Relaxed crystal structures

Bi2Te2O7 (C2/m), relaxed in HSE06:
{"group": "C2/m", "cell": {"a": 8.083, "b": 8.043, "c": 6.029, "beta": 98.71}, "sites": [["Bi", "4g", 0, 0.285, 0], ["Te", "4i", 0.2454, 0, 0.5882], ["O", "2c", 0, 0, 0.5], ["O", "4i", 0.4975, 0, 0.2193], ["O", "8j", 0.2314, 0.1814, 0.7817]]}

KBiO2 (C2/c), relaxed in HSE06:
{"group": "C2/c", "cell": {"a": 7.911, "b": 8.197, "c": 6.606, "beta": 132.56}, "sites": [["K", "4e", 0, 0.1192, 0.25], ["Bi", "4e", 0, 0.65, 0.25], ["O", "8f", 0.2143, 0.1874, 0.7765]]}

BiAlTeO6 (P-31c), relaxed in HSE06:
{"group": "P-31c", "cell": {"a": 5.064, "c": 10.051}, "sites": [["Bi", "2b", 0, 0, 0], ["Al", "2c", "1/3", "2/3", 0.25], ["Te", "2d", "2/3", "1/3", 0.25], ["O", "12i", 0.0009, 0.3732, 0.1453]]}
